Relaxed point defects in AgMg2GaTe4 (I-42m)

Each is one defect in a periodic cell, named by the atoms that it adds and removes. Nearby atoms may have rearranged, and its site needn't be the most stable one. Unless it was free, the lattice is the bulk crystal's, which may come from another functional.

One interstitial Li atom (Ag16Ga16LiMg32Te64, charge +1), relaxed in r2SCAN+rVV10:
129
Lattice="0 -12.8064 -12.3984 -12.8064 0 -12.3984 12.8064 0 -12.3984" pbc="T T T"
Te 1.529 -11.274 -32.5
Ga 0.013 -12.804 -30.998
Ga 6.391 -12.804 -30.998
Ag 3.202 -9.605 -30.991
Te -1.539 -11.28 -29.51
Te 4.876 -11.274 -29.498
Te 1.53 -7.919 -29.515
Mg 3.202 -12.805 -27.901
Mg 0.043 -9.633 -27.949
Mg 6.398 -9.601 -27.89
Mg 3.19 -6.401 -27.889
Te -4.747 -11.157 -26.302
Te 1.668 -11.132 -26.292
Te 8.08 -11.124 -26.294
Te -1.711 -8.106 -26.348
Te 4.723 -8.068 -26.297
Te 1.648 -4.732 -26.289
Ag 6.387 -12.777 -24.8
Ga -3.196 -9.708 -24.796
Ga -9.594 -9.592 -24.792
Ga 3.193 -9.59 -24.807
Ag -6.348 -6.404 -24.796
Li -3.195 -6.406 -24.803
Ag -0.054 -6.394 -24.802
Ag 6.4 -6.401 -24.793
Ga 3.194 -3.21 -24.794
Te -1.646 -11.159 -23.292
Te -8.068 -11.133 -23.307
Te 4.708 -11.117 -23.304
Te 11.131 -11.124 -23.305
Te -4.686 -8.104 -23.255
Te 1.639 -8.067 -23.323
Te 8.074 -8.073 -23.306
Te -1.71 -4.698 -23.258
Te 4.721 -4.735 -23.306
Te 1.667 -1.67 -23.309
Mg 9.615 -12.785 -21.694
Mg -6.441 -9.631 -21.652
Mg 0.018 -9.607 -21.689
Mg 6.399 -9.598 -21.711
Mg 3.187 -6.405 -21.716
Mg 0.043 -3.17 -21.652
Mg -3.195 -6.402 -21.538
Te -4.864 -11.281 -20.091
Te 1.536 -11.282 -20.096
Te 7.918 -11.28 -20.11
Te -1.498 -7.952 -20.055
Te -7.93 -7.918 -20.084
Te 4.855 -7.934 -20.118
Te 11.283 -7.93 -20.11
Te -4.899 -4.856 -20.058
Te 1.531 -4.887 -20.087
Te 7.928 -4.877 -20.113
Te -1.536 -1.524 -20.088
Te 4.878 -1.529 -20.102
Ag -3.209 -9.612 -18.566
Ag 3.201 -9.603 -18.592
Ag 9.611 -9.614 -18.623
Ga -6.418 -6.404 -18.562
Ga 0.019 -6.4 -18.561
Ga 6.384 -6.4 -18.639
Ag -9.604 -3.202 -18.593
Ag -3.195 -3.193 -18.566
Ag 3.201 -3.196 -18.594
Te -1.513 -11.278 -17.096
Te 4.871 -11.282 -17.106
Te 7.903 -7.953 -17.148
Te -4.877 -7.93 -17.089
Te 1.548 -7.934 -17.083
Te -7.948 -4.871 -17.086
Te -1.525 -4.876 -17.089
Te 4.872 -4.887 -17.116
Te 11.302 -4.858 -17.144
Te -4.887 -1.527 -17.094
Te 1.527 -1.53 -17.099
Te 7.94 -1.524 -17.112
Mg 9.599 -6.405 -15.663
Mg -3.209 -12.783 -15.509
Mg 0.006 -9.599 -15.489
Mg 6.394 -9.612 -15.511
Mg -3.2 -6.403 -15.489
Mg 3.217 -6.405 -15.486
Mg -6.405 -3.208 -15.49
Mg 0.009 -3.205 -15.49
Mg 6.362 -3.172 -15.549
Mg -3.192 -0.021 -15.505
Te 1.696 -11.119 -13.897
Te -1.67 -8.074 -13.896
Te 4.764 -8.073 -13.886
Te -4.729 -4.731 -13.895
Te 1.684 -4.737 -13.894
Te 8.116 -4.699 -13.946
Te -8.093 -1.686 -13.899
Te -1.674 -1.681 -13.896
Te 4.736 -1.671 -13.895
Te 11.155 -1.647 -13.91
Ag 0.013 -12.778 -12.389
Ga -3.201 -9.592 -12.401
Ag 0.002 -6.403 -12.393
Ga -3.2 -3.211 -12.399
Ga 3.213 -3.213 -12.406
Ga 9.605 -3.093 -12.401
Ag -6.417 -0.025 -12.388
Ag 0.017 -0.026 -12.401
Te 1.683 -8.069 -10.906
Te -1.671 -4.733 -10.906
Te 4.762 -4.737 -10.918
Te -4.727 -1.68 -10.907
Te 1.694 -1.689 -10.905
Te 8.052 -1.646 -10.896
Mg 0.008 -9.601 -9.311
Mg -3.2 -6.404 -9.312
Mg 3.217 -6.401 -9.313
Mg -6.41 -3.204 -9.312
Mg 0.005 -3.208 -9.311
Mg 6.393 -3.199 -9.29
Mg -9.604 0.001 -9.3
Mg -3.207 -0.022 -9.294
Mg 3.204 -0.002 -9.303
Te 1.547 -4.872 -7.717
Te -1.513 -1.528 -7.706
Te 4.873 -1.526 -7.697
Ga 0.017 -6.404 -6.238
Ag -3.21 -3.193 -6.222
Ga 0.004 0.001 -6.202
Ga 6.402 0 -6.201
Te 1.532 -1.526 -4.708
Mg 0.01 -3.198 -3.116
Mg 3.202 -0.001 -3.102

One interstitial Li atom (Ag16Ga16LiMg32Te64, atomic moments summing to 0.6 μB), relaxed in r2SCAN+rVV10:
129
Lattice="0 -12.8064 -12.3984 -12.8064 0 -12.3984 12.8064 0 -12.3984" pbc="T T T"
Te 1.53 -11.268 -32.501
Ga 0.001 -12.791 -30.998
Ag -3.177 -9.61 -31.019
Te -1.533 -11.266 -29.491
Te 4.873 -11.269 -29.503
Te 1.531 -7.91 -29.514
Mg 3.2 -12.793 -27.896
Mg 0.032 -9.6 -27.933
Mg 6.394 -9.597 -27.888
Mg 3.182 -6.387 -27.881
Te -4.749 -11.153 -26.306
Te 1.659 -11.122 -26.298
Te 8.079 -11.125 -26.31
Te -1.723 -8.071 -26.346
Te 4.718 -8.063 -26.297
Te 1.631 -4.725 -26.29
Ag 6.376 -12.758 -24.797
Ga -3.198 -9.681 -24.802
Ga 3.18 -9.58 -24.8
Ag -6.335 -6.398 -24.824
Ag -0.079 -6.362 -24.764
Ag 6.395 -6.395 -24.784
Li -3.204 -6.307 -24.799
Ga 3.178 -3.201 -24.8
Te -1.65 -11.152 -23.293
Te -8.065 -11.121 -23.305
Te 4.699 -11.105 -23.304
Te 11.129 -11.12 -23.296
Te -4.676 -8.079 -23.256
Te 1.633 -8.052 -23.324
Te 8.072 -8.074 -23.306
Te 4.713 -4.723 -23.304
Te 1.665 -1.664 -23.294
Te -1.688 -4.715 -23.184
Mg -9.601 -12.792 -21.706
Mg 9.587 -12.773 -21.683
Mg -6.437 -9.607 -21.67
Mg 0.025 -9.607 -21.695
Mg 6.396 -9.6 -21.709
Mg 3.177 -6.398 -21.716
Mg 0.043 -3.185 -21.642
Mg -3.149 -6.407 -21.532
Te -4.87 -11.269 -20.112
Te 1.544 -11.282 -20.105
Te 7.913 -11.256 -20.088
Te -7.933 -7.913 -20.091
Te 4.85 -7.93 -20.126
Te 11.284 -7.924 -20.12
Te -4.893 -4.86 -20.071
Te 1.547 -4.878 -20.07
Te 7.925 -4.872 -20.114
Te -1.533 -1.51 -20.095
Te 4.879 -1.515 -20.109
Te -1.482 -7.976 -20.036
Ga -6.406 -12.794 -18.607
Ga 0.01 -12.803 -18.603
Ag -9.606 -9.595 -18.592
Ag -3.227 -9.609 -18.569
Ag 3.204 -9.602 -18.589
Ga -6.409 -6.396 -18.573
Ga 0.028 -6.403 -18.563
Ga 6.376 -6.398 -18.639
Ag -9.601 -3.218 -18.597
Ag -3.191 -3.192 -18.578
Ag 3.199 -3.168 -18.593
Te 7.895 -7.974 -17.179
Te -1.512 -11.253 -17.128
Te 4.867 -11.285 -17.1
Te -4.879 -7.925 -17.086
Te 1.554 -7.933 -17.074
Te -7.941 -4.871 -17.081
Te -1.521 -4.872 -17.093
Te 4.85 -4.873 -17.139
Te 11.297 -4.855 -17.136
Te -4.881 -1.527 -17.101
Te 1.524 -1.512 -17.096
Te 7.936 -1.51 -17.109
Mg 9.55 -6.403 -15.67
Mg 6.361 -3.193 -15.562
Mg -3.174 -12.772 -15.521
Mg 0.004 -9.608 -15.493
Mg 6.392 -9.605 -15.514
Mg -3.195 -6.401 -15.491
Mg 3.231 -6.398 -15.487
Mg -6.406 -3.197 -15.492
Mg 0.012 -3.2 -15.495
Mg -3.197 -0.014 -15.506
Te 8.061 -4.746 -14.01
Te 11.226 -1.554 -13.953
Te 1.691 -11.12 -13.903
Te -1.667 -8.074 -13.898
Te 4.775 -8.056 -13.892
Te -4.732 -4.729 -13.899
Te 1.688 -4.729 -13.901
Te -8.092 -1.679 -13.898
Te -1.67 -1.675 -13.901
Te 4.742 -1.665 -13.912
Ag 0.031 -12.754 -12.378
Ga -3.203 -9.601 -12.406
Ga 3.219 -9.585 -12.421
Ag 0.008 -6.4 -12.39
Ga -3.202 -3.204 -12.404
Ga 3.227 -3.207 -12.411
Ga 9.599 -3.045 -12.425
Ag -6.421 -0.017 -12.383
Ag 0.019 -0.022 -12.395
Te 1.688 -8.068 -10.906
Te -1.672 -4.727 -10.906
Te 4.772 -4.735 -10.925
Te -4.73 -1.675 -10.905
Te 1.696 -1.686 -10.908
Te 8.006 -1.571 -10.842
Mg 0.01 -9.596 -9.318
Mg -3.207 -6.4 -9.312
Mg 3.221 -6.392 -9.326
Mg -6.412 -3.199 -9.31
Mg 0.005 -3.199 -9.312
Mg 6.408 -3.178 -9.301
Mg -3.203 -0.015 -9.297
Mg 3.213 -0.006 -9.304
Te 1.54 -4.873 -7.727
Te -1.518 -1.526 -7.707
Te 4.867 -1.533 -7.691
Ga 0.006 -6.394 -6.236
Ag -3.214 -3.19 -6.209
Ga 6.397 0.001 -6.207
Te 1.549 -1.533 -4.732
Mg 0 -3.162 -3.115
Mg 3.189 -0.005 -3.103

One interstitial Cl atom (Ag6ClGa6Mg12Te24, charge +1), loosely relaxed in r2SCAN+rVV10:
49
Lattice="3.2016 -9.6048 -6.1992 3.2016 9.6048 -6.1992 9.6048 -3.2016 6.1992" pbc="T T T"
Mg 6.312 -3.306 -9.313
Mg 9.548 0.152 -9.2
Mg 6.182 3.167 -9.178
Te 7.836 -4.898 -7.643
Te 4.877 -1.581 -7.642
Te 11.125 -1.497 -7.647
Te 7.819 1.604 -7.609
Te 4.615 5.187 -7.623
Ag 9.672 -3.376 -6.159
Ag 3.183 -3.26 -6.157
Ga 6.447 -0.11 -6.173
Ag 9.512 3.297 -6.168
Ga 6.325 -6.398 -6.094
Ag 15.916 -3.164 -6.12
Ga 12.599 0.018 -6.104
Te 11.453 -5.063 -4.807
Te 7.929 -1.685 -4.704
Te 14.2 -1.497 -4.658
Te 7.818 5.003 -4.717
Te 7.915 -7.883 -4.637
Te 4.738 -4.929 -4.557
Te 4.997 1.45 -4.623
Te 11.111 1.579 -4.631
Te 4.774 8.076 -4.532
Cl 13.683 -7.688 -3.383
Mg 9.675 -6.398 -3.107
Mg 12.851 -3.362 -3.148
Mg 3.18 0.044 -3.084
Mg 9.481 -0.044 -3.138
Mg 6.377 3.302 -3.067
Mg 6.332 -3.241 -3.038
Te 11.012 -1.869 -1.734
Te 11.083 5.073 -1.729
Te 8.07 1.703 -1.56
Te 8.052 -4.777 -1.498
Te 4.69 -1.624 -1.473
Te 1.675 1.612 -1.39
Te 10.966 -8.103 -1.335
Ga 9.78 3.286 -0.378
Ag 12.903 -0.716 -0.216
Ga 9.559 -3.217 -0.029
Ag 6.344 0.109 -0.004
Ga 3.1 -2.956 0.123
Te 12.035 1.816 0.483
Te 11.17 -4.655 1.444
Te 8.133 -1.521 1.41
Mg 9.441 -6.171 2.909
Mg 6.261 -2.905 2.931
Mg 9.438 -0.151 3.426

One interstitial Cl atom (Ag16ClGa16Mg32Te64, charge -1), relaxed in r2SCAN+rVV10:
129
Lattice="0 -12.8064 -12.3984 -12.8064 0 -12.3984 12.8064 0 -12.3984" pbc="T T T"
Ag -0.001 -12.802 -37.186
Mg -0.039 -9.635 -34.07
Te 1.52 -11.286 -32.46
Ag -3.219 -9.615 -30.974
Ag 3.081 -9.729 -30.728
Te -1.546 -11.3 -29.493
Te 4.913 -11.348 -29.416
Te 1.463 -7.899 -29.416
Mg -6.408 -9.626 -27.901
Mg -0.021 -9.638 -27.884
Mg 6.414 -9.613 -27.861
Mg -3.184 -6.409 -27.909
Mg 3.199 -6.397 -27.862
Mg -0.003 -3.207 -27.894
Te 8.077 -11.158 -26.265
Te -4.717 -11.129 -26.288
Te 1.663 -11.147 -26.283
Te -1.656 -8.087 -26.315
Te 4.721 -8.09 -26.272
Te 1.654 -4.733 -26.268
Ga -3.143 -9.622 -24.79
Ga 3.187 -9.62 -24.779
Ga 9.606 -9.623 -24.779
Ag -0.025 -6.412 -24.767
Ag 6.394 -6.411 -24.761
Ga 3.183 -3.199 -24.78
Ga -9.621 -9.614 -24.722
Te -8.106 -11.281 -23.307
Te -1.655 -11.173 -23.288
Te 11.109 -11.169 -23.278
Te 4.718 -11.144 -23.28
Te -4.622 -8.097 -23.348
Te 1.662 -8.086 -23.283
Te 8.078 -8.088 -23.282
Te -1.695 -4.729 -23.29
Te 4.717 -4.727 -23.282
Te 1.636 -1.696 -23.281
Cl -7.9 -7.898 -22.984
Mg -3.234 -12.774 -21.662
Mg -0.019 -9.619 -21.687
Mg 6.398 -9.614 -21.686
Mg -6.593 -9.447 -21.715
Mg -9.446 -6.604 -21.702
Mg -3.223 -6.419 -21.696
Mg 3.192 -6.408 -21.687
Mg 9.608 -6.416 -21.68
Mg -6.418 -3.224 -21.687
Mg -0.025 -3.222 -21.685
Mg 6.392 -3.198 -21.683
Mg -3.223 -0.024 -21.684
Mg 3.17 -0.04 -21.674
Te -4.956 -11.206 -20.154
Te 1.519 -11.288 -20.087
Te 7.916 -11.293 -20.087
Te -1.551 -7.946 -20.092
Te 4.867 -7.938 -20.09
Te 11.266 -7.94 -20.067
Te -4.933 -4.939 -20.073
Te 1.512 -4.89 -20.089
Te 7.924 -4.882 -20.095
Te -1.551 -1.551 -20.084
Te 4.869 -1.538 -20.071
Te -7.995 -8.008 -19.669
Ga -6.385 -12.783 -18.625
Ag -3.246 -9.627 -18.6
Ag 3.188 -9.613 -18.577
Ga -0.026 -6.424 -18.602
Ga 6.396 -6.407 -18.593
Ag -9.622 -3.253 -18.592
Ag -3.245 -3.238 -18.603
Ag 3.184 -3.21 -18.58
Ag 9.606 -3.201 -18.592
Ga -0.021 -0.015 -18.597
Ga -6.408 -6.422 -18.438
Te -1.546 -11.284 -17.116
Te 4.865 -11.298 -17.1
Te 1.502 -7.935 -17.104
Te 7.922 -7.931 -17.093
Te -1.542 -4.881 -17.102
Te 4.872 -4.876 -17.097
Te 11.287 -4.871 -17.117
Te -4.885 -1.539 -17.1
Te 1.503 -1.54 -17.097
Te 7.937 -1.517 -17.12
Te -4.815 -7.938 -17.004
Te -7.927 -4.828 -17.005
Mg -0.001 -9.636 -15.496
Mg 3.168 -6.394 -15.51
Mg -0.018 -3.218 -15.494
Mg 6.394 -3.177 -15.514
Mg -3.225 -0.013 -15.489
Mg 3.172 -0.023 -15.486
Mg 9.602 -0.004 -15.498
Mg -3.17 -6.393 -15.44
Mg -6.391 -3.176 -15.442
Te 4.665 -8.126 -13.997
Te 1.659 -11.147 -13.9
Te -1.671 -8.111 -13.888
Te -4.726 -4.729 -13.856
Te 1.67 -4.708 -13.889
Te 8.105 -4.696 -13.944
Te -8.108 -1.676 -13.891
Te -1.694 -1.691 -13.898
Te 4.717 -1.657 -13.91
Te 11.138 -1.668 -13.897
Ag 6.392 -6.373 -12.549
Ag -0.04 -6.373 -12.415
Ga -3.203 -3.201 -12.358
Ga 9.607 -3.195 -12.406
Ga 3.174 -3.137 -12.385
Ag -6.381 -0.035 -12.416
Ag -0.021 -0.018 -12.394
Ag 6.391 -0.023 -12.365
Te 1.522 -8.099 -10.905
Te -1.676 -4.729 -10.871
Te 4.692 -4.616 -10.933
Te -4.731 -1.671 -10.874
Te 1.625 -1.651 -10.882
Te 8.074 -1.695 -10.887
Mg 0.038 -3.245 -9.256
Mg 3.19 -0.022 -9.284
Te 1.604 -4.963 -7.746
Te 4.862 -1.551 -7.684
Te -1.531 -1.536 -7.713
Ga 0.022 -6.39 -6.219
Ga -0.014 -0.018 -6.196
Ga 6.38 -0.018 -6.196
Te 1.524 -1.549 -4.715
Mg 3.171 -0.002 -3.095

One interstitial Cl atom (Ag16ClGa16Mg32Te64, atomic moments summing to 0.7 μB), relaxed in r2SCAN+rVV10:
129
Lattice="0 -12.8064 -12.3984 -12.8064 0 -12.3984 12.8064 0 -12.3984" pbc="T T T"
Te 1.586 -11.218 -32.521
Ga 0.051 -12.749 -31.048
Ag -3.216 -9.602 -30.975
Te 4.864 -11.249 -29.55
Te -1.513 -11.283 -29.534
Te 1.547 -7.94 -29.542
Mg 3.213 -12.786 -27.945
Mg -6.408 -9.634 -27.906
Mg 0.011 -9.596 -27.939
Mg 6.366 -9.64 -27.867
Mg -3.213 -6.436 -27.882
Mg 3.158 -6.438 -27.861
Te -4.733 -11.228 -26.376
Te 8.069 -11.155 -26.306
Te 1.674 -11.131 -26.342
Te -1.677 -8.137 -26.317
Te 4.717 -8.087 -26.273
Te 1.644 -4.738 -26.297
Ag -0.022 -12.802 -24.883
Ga -3.152 -9.777 -24.877
Ga 3.178 -9.624 -24.801
Ga 9.591 -9.622 -24.809
Ag -6.456 -6.444 -24.782
Ag -0.023 -6.445 -24.794
Ag 6.391 -6.412 -24.755
Ga -3.218 -3.21 -24.784
Ga 3.18 -3.213 -24.807
Te -4.641 -8.314 -23.384
Te -1.642 -11.22 -23.307
Te -8.091 -11.143 -23.318
Te 4.7 -11.147 -23.299
Te 11.132 -11.136 -23.31
Te 1.654 -8.1 -23.3
Te 8.073 -8.093 -23.302
Te -1.644 -4.741 -23.313
Te 4.709 -4.732 -23.3
Te 1.667 -1.669 -23.31
Cl -5.245 -5.235 -22.675
Mg 9.586 -12.802 -21.721
Mg -6.396 -9.636 -21.728
Mg -0.036 -9.619 -21.711
Mg 6.385 -9.618 -21.712
Mg 3.188 -6.423 -21.711
Mg 9.591 -6.415 -21.696
Mg -3.317 -6.34 -21.726
Mg -6.352 -3.309 -21.731
Mg 0.004 -3.217 -21.72
Mg 6.39 -3.216 -21.695
Mg 3.203 -0.013 -21.706
Te -1.587 -7.92 -20.163
Te -7.815 -7.801 -20.182
Te -4.874 -11.286 -20.106
Te 1.512 -11.292 -20.121
Te 7.918 -11.275 -20.104
Te 4.859 -7.947 -20.109
Te 11.27 -7.934 -20.101
Te 1.527 -4.887 -20.105
Te 7.919 -4.886 -20.093
Te -1.489 -1.487 -20.12
Te 4.872 -1.535 -20.099
Te -4.716 -4.705 -19.664
Ga 6.341 -12.802 -18.665
Ag -9.497 -9.483 -18.678
Ga 0 -6.461 -18.664
Ag -3.208 -9.586 -18.6
Ag 3.18 -9.621 -18.596
Ga 6.387 -6.418 -18.607
Ag 3.198 -3.21 -18.577
Ga -6.376 -6.358 -18.496
Ag 9.584 -3.218 -18.546
Ag -2.985 -2.977 -18.312
Te -1.548 -11.284 -17.121
Te 4.849 -11.289 -17.114
Te -4.9 -7.98 -17.057
Te 1.515 -7.951 -17.113
Te 7.909 -7.941 -17.097
Te -1.505 -4.966 -17.091
Te -7.996 -4.889 -17.054
Te 4.863 -4.893 -17.102
Te 11.266 -4.907 -17.09
Te -4.973 -1.5 -17.087
Te 1.52 -1.506 -17.137
Te 7.897 -1.535 -17.089
Mg -0.039 -3.176 -15.58
Mg -3.18 -0.037 -15.576
Mg -0.026 -9.619 -15.513
Mg -3.233 -6.443 -15.482
Mg 3.176 -6.406 -15.509
Mg -6.445 -3.232 -15.481
Mg 6.365 -3.208 -15.485
Mg 12.786 -3.208 -15.508
Mg 9.601 -0.017 -15.509
Te 1.58 -4.729 -13.984
Te 1.666 -11.139 -13.926
Te -1.682 -8.093 -13.898
Te 4.721 -8.085 -13.903
Te -4.748 -4.746 -13.905
Te 8.065 -4.734 -13.924
Te -8.092 -1.68 -13.894
Te -1.707 -1.705 -13.948
Te 4.669 -1.668 -13.922
Te 11.119 -1.685 -13.907
Ga 3.018 -3.136 -12.486
Ga 3.184 -9.62 -12.413
Ag -0.013 -6.4 -12.392
Ga -3.219 -3.218 -12.414
Ag -6.406 -0.011 -12.381
Ag 6.358 -0.001 -12.405
Ag 12.795 -0.007 -12.407
Te 4.479 -4.629 -10.989
Te 1.656 -8.089 -10.925
Te -1.694 -4.739 -10.907
Te -4.74 -1.696 -10.907
Te 1.569 -1.625 -10.921
Te 8.054 -1.636 -10.92
Mg -0.014 -9.603 -9.31
Mg 3.161 -6.389 -9.337
Mg -0.028 -3.209 -9.297
Mg -3.214 -0.03 -9.296
Mg 3.182 -0.035 -9.316
Te 4.879 -1.585 -7.761
Te 1.517 -4.874 -7.705
Te -1.555 -1.553 -7.681
Ga -0.005 -6.402 -6.207
Ag 3.205 -3.197 -6.198
Ga -6.402 0 -6.208
Ga -0.016 -0.004 -6.218
Te 1.51 -1.537 -4.72
Mg 3.185 -0.027 -3.113
